Relaxed structures from a DFT study of an O vacancy near the interface of monoclinic HfO2(001) on amorphous SiO2

They can include metastable forms and reference structures, such as a clean host or a free molecule. Learned potentials proposed many of the starting structures, and made any amorphous part.

A periodic cell (Hf50O177Si39, charge +1, net moment 1 μB), relaxed in HSE06:
266
Lattice="11.4649 0 0 0.1224 11.5557 0 0 0 26.6217" pbc="T T T"
O 0.765 4.025 0.021
O 10.592 1.83 0.122
O 1.428 6.635 0.116
O 8.087 8.836 0.117
O 3.554 11.259 0.111
O 6.276 4.122 0.294
O 9.762 5.201 0.402
O 2.917 2.264 0.531
O 0.732 9.22 0.509
O 5.583 7.059 0.575
O 7.528 0.187 0.682
Hf 3.707 6.646 0.723
Hf 5.758 11.334 0.827
Hf 10.112 8.959 0.974
Hf 0.885 2.166 1.245
Hf 7.898 4.42 1.231
Hf 9.217 0.728 1.425
Hf 4.841 3.183 1.438
Hf 2.515 9.996 1.538
Hf 0.243 5.52 1.556
Hf 6.932 7.912 1.653
O 1.315 0.255 1.78
O 8.405 2.623 1.824
O 3.758 4.918 1.8
O 5.995 9.652 1.924
O 10.739 7.278 1.967
O 5.553 1.413 2.37
O 7.836 6.105 2.403
O 10.219 10.621 2.402
O 0.988 3.721 2.534
O 3.362 8.281 2.511
O 10.915 1.678 2.74
O 8.721 8.592 2.709
O 3.996 10.907 2.737
O 6.395 3.959 2.817
O 1.698 6.196 2.839
O 3.623 2.82 3.222
O 10.381 5.04 3.151
O 1.349 9.686 3.249
O 8.232 0.503 3.297
O 5.946 7.49 3.422
Hf 7.233 2.235 3.708
Hf 2.689 4.588 3.715
Hf 9.585 6.901 3.694
Hf 4.914 9.271 3.742
Hf 0.423 11.495 3.659
Hf 4.034 1.008 4.041
Hf 1.84 7.875 4.112
Hf 8.734 10.235 4.111
Hf 10.928 3.306 4.156
Hf 6.376 5.631 4.175
O 2.012 0.738 4.413
O 8.929 2.993 4.514
O 4.391 5.324 4.507
O 6.72 9.953 4.473
O 11.29 7.517 4.552
O 5.921 1.276 5.03
O 10.611 10.518 5.042
O 1.367 3.605 5.096
O 8.276 5.897 5.077
O 3.704 8.208 5.136
O 11.224 1.433 5.339
O 4.435 10.68 5.328
O 6.673 3.738 5.386
O 2.134 6.043 5.412
O 9.021 8.348 5.365
O 3.653 2.016 5.896
O 10.554 4.375 5.923
O 1.421 8.939 5.891
O 8.335 11.263 5.916
O 6.014 6.576 6.023
Hf 1.648 1.713 6.299
Hf 8.54 4.034 6.349
Hf 10.912 8.6 6.341
Hf 6.33 10.937 6.298
Hf 3.985 6.333 6.385
Hf 9.949 0.398 6.718
Hf 5.363 2.736 6.731
Hf 3.145 9.634 6.737
Hf 0.817 5.049 6.794
Hf 7.744 7.341 6.782
O 9.023 2.223 7.144
O 6.755 9.11 7.11
O 2.182 11.426 7.05
O 4.417 4.518 7.159
O 11.356 6.837 7.232
O 10.916 10.259 7.639
O 6.24 1.032 7.656
O 1.686 3.334 7.714
O 8.598 5.646 7.738
O 4.031 7.946 7.753
O 4.816 10.507 7.928
O 0.141 1.268 7.96
O 7.061 3.605 7.993
O 2.481 5.9 8.038
O 9.386 8.18 8.032
O 8.85 0.066 8.508
O 4.307 2.421 8.544
O 2.029 9.285 8.49
O 11.179 4.689 8.605
O 6.69 7.027 8.664
Hf 7.936 1.854 8.912
Hf 5.687 8.797 8.945
Hf 1.113 11.093 8.892
Hf 3.341 4.198 8.985
Hf 10.246 6.498 9.066
Hf 4.707 0.585 9.294
Hf 0.169 2.88 9.388
Hf 7.113 5.2 9.424
Hf 9.378 9.817 9.37
Hf 2.488 7.548 9.461
O 2.715 0.257 9.687
O 7.391 9.546 9.737
O 9.65 2.414 9.895
O 5.104 4.899 9.861
O 0.524 7.107 9.925
O 11.252 10.137 10.21
O 6.583 0.857 10.26
O 2.025 3.186 10.323
O 8.976 5.346 10.344
O 4.425 7.742 10.385
O 7.344 3.291 10.533
O 5.135 10.236 10.514
O 0.478 0.996 10.566
O 2.83 5.606 10.632
O 9.681 7.918 10.731
O 4.316 1.614 11.088
O 2.1 8.852 11.092
O 8.956 10.982 11.129
O 11.247 3.871 11.261
O 6.72 6.145 11.498
Hf 2.321 1.238 11.557
Hf 9.207 3.64 11.593
Hf 4.706 5.945 11.613
Hf 7.043 10.507 11.607
Hf 11.547 8.287 11.707
Hf 10.61 0.019 11.839
Hf 6.116 2.233 11.798
Hf 3.831 9.498 11.899
Hf 1.532 4.619 12.045
Hf 8.352 7.079 12.434
O 7.493 8.814 12.387
O 2.973 11.152 12.367
O 4.993 3.896 12.454
O 1.42 6.893 12.551
O 10.98 9.874 12.71
O 9.601 1.678 12.835
O 7.174 0.714 12.895
O 2.535 2.937 12.894
O 3.965 7.751 13.003
O 7.59 3.114 13.051
O 9.303 5.015 13.05
O 5.414 10.575 13.084
O 0.64 0.677 13.189
O 3.257 5.43 13.242
O 10.422 7.139 13.224
Si 4.002 3.2 13.563
Si 2.675 6.915 13.57
O 4.742 1.673 13.652
Si 8.206 1.748 13.677
O 0.421 4.828 13.657
Si 10.533 5.63 13.931
Si 4.98 0.104 14.247
O 1.529 9.828 14.279
O 7.856 6.979 14.378
Si 0.748 11.285 14.488
O 4.052 3.78 15.028
O 2.227 7.404 15.048
O 10.713 11.025 15.102
O 3.865 11.104 15.083
O 8.107 1.744 15.302
O 6.079 0.275 15.407
O 10.273 5.414 15.515
Si 1.55 8.796 15.537
O 8.922 9.085 15.516
O 1.437 0.388 15.748
Si 8.044 7.735 15.774
O 11.484 8.673 16.012
Si 10.274 9.767 16.035
Si 6.808 1.414 16.27
Si 2.833 11.106 16.305
O 6.643 8.17 16.45
O 5.888 2.735 16.554
Si 4.515 3.612 16.552
O 2.43 9.569 16.664
Si 10.022 5.852 17.042
O 8.763 6.854 16.956
O 4.671 5.096 17.163
O 3.27 2.886 17.273
O 10.047 10.268 17.543
O 3.279 0.277 17.619
O 11.342 6.602 17.593
O 4.412 7.72 17.649
O 7.128 0.772 17.717
Si 5.88 8.425 17.833
O 2.351 6.007 18.119
Si 3.945 6.219 18.089
O 9.781 4.654 18.15
O 5.974 10.011 18.173
Si 2.854 1.7 18.264
O 1.289 1.696 18.617
Si 0.932 6.406 18.783
Si 6.859 11.204 18.835
Si 9.876 10.597 19.099
O 6.502 7.692 19.151
O 10.53 0.413 19.418
O 8.284 10.7 19.441
O 3.745 1.905 19.581
Si 10.414 4.377 19.639
O 4.486 6.007 19.599
O 1.152 7.773 19.592
Si 0.192 1.492 19.793
O 0.286 5.295 19.779
O 10.858 2.87 19.949
O 5.82 0.287 20.032
O 10.592 9.447 19.997
Si 5.819 6.678 20.196
O 1.691 10.174 20.425
O 6.859 5.489 20.482
Si 0.595 8.968 20.49
Si 4.575 1.093 20.675
O 9.317 4.679 20.805
O 0.993 1.041 21.152
O 3.508 0.161 21.491
Si 2.045 11.31 21.535
O 5.186 2.307 21.597
Si 7.974 5.095 21.554
O 5.398 7.43 21.573
O 0.513 8.49 22.042
O 7.243 3.873 22.428
O 8.274 6.338 22.549
Si 6.002 2.954 22.785
O 3.725 5.795 22.965
Si 4.837 7.008 23.031
O 1.639 10.655 22.987
Si 0.736 9.336 23.395
O 6.027 6.204 23.835
O 6.302 1.787 23.883
Si 7.541 6.755 23.939
O 4.772 3.576 24.012
O 10.766 9.759 23.983
O 7.359 8.313 24.25
O 10.271 0.688 24.342
O 2.066 4.273 24.279
Si 3.56 4.865 24.273
O 11.371 2.956 24.416
O 1.403 8.413 24.549
O 3.602 1.351 24.637
O 8.331 10.582 24.596
O 11.078 5.492 24.734
Si 9.89 10.788 24.84
Si 5.043 2.043 24.861
Si 0.627 4.269 25.029
O 8.396 6.016 25.094
Si 11.203 1.605 25.234
Si 7.391 9.503 25.361
O 1.23 1.05 25.72
O 3.845 5.552 25.662
Si 9.91 6.143 25.674
O 6.015 10.187 25.789
Si 2.848 1.036 26.05
O 10.334 7.645 26.001
Si 1.489 8.155 26.141
O 5.338 1.796 26.401
O 10.11 10.744 26.45
O 3.026 8.534 26.598

A periodic cell (Hf50O177Si39), relaxed in HSE06:
266
Lattice="11.4649 0 0 0.1224 11.5557 0 0 0 26.6217" pbc="T T T"
O 10.509 1.815 0.115
O 0.535 4.064 0.064
O 2.89 8.638 0.063
O 7.963 8.824 0.103
O 3.456 11.297 0.092
O 1.219 6.72 0.201
O 6.207 4.133 0.317
O 2.792 2.259 0.531
O 9.652 5.299 0.511
O 0.608 9.291 0.519
O 7.47 0.218 0.654
O 5.496 7.015 0.698
Hf 5.695 11.388 0.712
Hf 3.59 6.78 0.853
Hf 10.013 9.009 0.976
Hf 0.797 2.216 1.23
Hf 7.796 4.474 1.264
Hf 9.137 0.775 1.418
Hf 4.741 3.2 1.378
Hf 2.416 10.078 1.547
Hf 0.145 5.577 1.585
O 3.624 4.92 1.723
Hf 6.841 7.973 1.672
O 1.199 0.294 1.779
O 8.331 2.668 1.828
O 5.87 9.703 1.897
O 10.641 7.343 2.003
O 5.483 1.45 2.376
O 10.14 10.677 2.403
O 0.917 3.762 2.544
O 7.757 6.158 2.466
O 3.292 8.333 2.543
O 10.834 1.731 2.745
O 8.627 8.656 2.72
O 6.314 4.011 2.829
O 1.653 6.25 2.845
O 3.879 10.954 2.768
O 3.558 2.858 3.212
O 10.323 5.099 3.214
O 8.158 0.548 3.298
O 1.266 9.727 3.275
O 5.886 7.558 3.473
Hf 7.151 2.28 3.693
Hf 2.627 4.615 3.69
Hf 9.504 6.957 3.709
Hf 4.842 9.331 3.738
Hf 0.349 11.543 3.656
Hf 3.98 1.052 4.022
Hf 1.776 7.917 4.125
Hf 8.671 10.287 4.104
Hf 10.865 3.344 4.156
Hf 6.321 5.678 4.176
O 1.947 0.789 4.403
O 8.863 3.031 4.513
O 4.326 5.378 4.48
O 6.659 10.011 4.462
O 11.231 7.549 4.568
O 5.866 1.307 5.038
O 10.55 10.547 5.048
O 1.314 3.636 5.097
O 8.222 5.924 5.116
O 3.647 8.242 5.15
O 11.163 1.46 5.338
O 4.38 10.713 5.339
O 6.611 3.769 5.389
O 2.076 6.071 5.42
O 8.96 8.376 5.374
O 3.602 2.046 5.892
O 1.368 8.96 5.916
O 8.283 11.288 5.927
O 10.504 4.38 5.952
O 5.961 6.591 6.044
Hf 1.601 1.736 6.281
Hf 8.488 4.051 6.346
Hf 10.86 8.613 6.342
Hf 6.282 10.955 6.291
Hf 3.934 6.352 6.375
Hf 9.907 0.414 6.71
Hf 5.32 2.748 6.718
Hf 3.108 9.65 6.737
Hf 0.777 5.062 6.787
Hf 7.703 7.344 6.79
O 2.136 11.44 7.035
O 8.975 2.232 7.136
O 4.372 4.531 7.146
O 6.718 9.119 7.105
O 11.317 6.851 7.239
O 10.879 10.273 7.643
O 6.207 1.045 7.658
O 1.651 3.35 7.709
O 8.57 5.652 7.766
O 4 7.955 7.761
O 0.104 1.284 7.947
O 4.785 10.515 7.925
O 7.025 3.619 7.994
O 2.45 5.911 8.042
O 9.355 8.186 8.036
O 8.826 0.075 8.516
O 4.277 2.427 8.534
O 2.008 9.296 8.502
O 11.154 4.702 8.616
O 6.663 7.029 8.678
Hf 7.912 1.866 8.902
Hf 5.665 8.801 8.936
Hf 1.085 11.106 8.87
Hf 3.321 4.204 8.974
Hf 10.228 6.505 9.071
Hf 4.699 0.592 9.281
Hf 0.153 2.889 9.371
Hf 7.098 5.201 9.433
Hf 9.373 9.826 9.358
Hf 2.482 7.551 9.453
O 2.703 0.254 9.659
O 7.387 9.529 9.731
O 9.633 2.43 9.879
O 5.093 4.892 9.865
O 0.521 7.1 9.925
O 11.249 10.128 10.201
O 6.583 0.84 10.252
O 2.011 3.179 10.301
O 8.959 5.36 10.383
O 4.419 7.735 10.388
O 0.46 0.986 10.54
O 7.333 3.288 10.531
O 5.133 10.226 10.505
O 2.827 5.598 10.636
O 9.685 7.903 10.742
O 4.313 1.619 11.062
O 2.102 8.831 11.104
O 8.962 10.954 11.131
O 11.244 3.868 11.255
Hf 2.313 1.207 11.517
O 6.713 6.124 11.531
Hf 9.209 3.631 11.588
Hf 4.704 5.924 11.626
Hf 7.055 10.462 11.597
Hf 0.1 8.252 11.712
Hf 6.124 2.199 11.789
Hf 10.745 11.538 11.827
Hf 3.844 9.465 11.891
Hf 1.542 4.594 12.031
O 3.014 11.138 12.337
Hf 8.39 7.043 12.429
O 7.519 8.772 12.389
O 5 3.855 12.48
O 1.444 6.87 12.57
O 11.004 9.843 12.708
O 9.626 1.648 12.806
O 2.531 2.888 12.835
O 7.194 0.673 12.879
O 7.606 3.072 13.039
O 3.989 7.712 12.998
O 0.685 0.656 13.14
O 9.329 4.959 13.091
O 5.451 10.508 13.074
O 10.464 7.083 13.204
O 3.273 5.394 13.265
Si 3.988 3.099 13.525
O 4.773 1.597 13.593
Si 8.235 1.706 13.649
Si 2.7 6.884 13.585
O 0.454 4.78 13.652
Si 10.572 5.585 13.945
Si 5.029 0.049 14.224
O 1.585 9.822 14.264
O 8.022 6.963 14.411
Si 0.817 11.286 14.454
O 3.88 3.519 15.032
O 2.279 7.407 15.06
O 3.916 11.042 15.054
O 10.781 11.041 15.063
O 8.17 1.687 15.272
O 6.121 0.243 15.388
O 10.387 5.382 15.544
Si 1.601 8.804 15.536
O 8.969 9.136 15.556
O 1.512 0.409 15.697
Si 8.218 7.706 15.811
O 11.527 8.675 15.985
Si 10.348 9.802 16.023
Si 6.865 1.385 16.237
Si 2.895 11.124 16.281
O 5.961 2.731 16.442
Si 4.576 3.589 16.468
O 6.802 7.979 16.521
O 4.753 5.168 16.741
O 2.459 9.599 16.669
O 9.041 6.919 16.995
Si 10.259 5.865 17.078
O 3.396 0.342 17.538
O 3.47 2.991 17.47
O 0.176 6.562 17.55
O 10.206 10.356 17.517
O 7.186 0.777 17.698
O 4.585 7.705 17.697
Si 4.213 6.14 17.922
Si 6.068 8.355 17.89
O 2.637 6.001 18.14
O 6.207 9.945 18.08
O 10.019 4.718 18.239
Si 3.012 1.71 18.319
O 1.438 1.704 18.64
Si 1.214 6.395 18.766
Si 7.008 11.157 18.798
Si 10.043 10.617 19.087
O 5.012 5.593 19.215
O 6.625 7.681 19.271
O 8.45 10.716 19.406
O 10.694 0.419 19.462
O 1.336 7.763 19.596
O 3.878 1.772 19.652
Si 10.725 4.421 19.699
O 0.665 5.224 19.732
Si 0.361 1.496 19.835
O 10.758 9.427 19.926
O 5.903 0.073 19.991
O 11.026 2.875 19.993
Si 6.159 6.348 20.054
O 7.432 5.394 20.257
O 1.837 10.164 20.45
Si 0.744 8.956 20.483
Si 4.761 0.959 20.711
O 9.832 4.902 20.962
O 1.173 1.035 21.179
O 5.572 2.09 21.511
Si 8.348 5.032 21.543
O 5.489 6.57 21.513
O 3.668 0.084 21.568
Si 2.195 11.284 21.581
O 0.58 8.499 22.032
O 7.753 3.63 22.158
Si 6.182 3.247 22.446
Si 5.202 5.396 22.607
O 8.247 6.229 22.653
O 3.657 5.372 23.031
O 1.708 10.64 23.01
Si 0.753 9.35 23.395
O 6.045 2.54 23.926
O 6.003 5.843 23.95
O 10.772 9.809 23.926
Si 7.392 6.631 23.991
O 7.114 8.191 24.246
O 10.14 0.69 24.336
O 11.231 2.972 24.43
O 1.733 4.623 24.39
O 8.284 10.419 24.506
O 3.562 1.408 24.611
Si 3.258 5.069 24.575
O 1.337 8.427 24.585
O 10.75 5.497 24.757
Si 9.815 10.755 24.799
Si 4.833 2.398 24.958
Si 0.345 4.335 25.077
Si 11.1 1.597 25.216
O 4.131 3.831 25.172
O 8.194 6.058 25.274
Si 7.282 9.417 25.304
O 3.474 6.258 25.585
O 1.14 1.062 25.669
O 5.954 10.194 25.737
Si 9.721 6.217 25.765
Si 2.77 1.068 25.989
O 10.195 7.717 26.008
Si 1.385 8.206 26.18
O 5.257 1.781 26.405
O 9.995 10.744 26.414
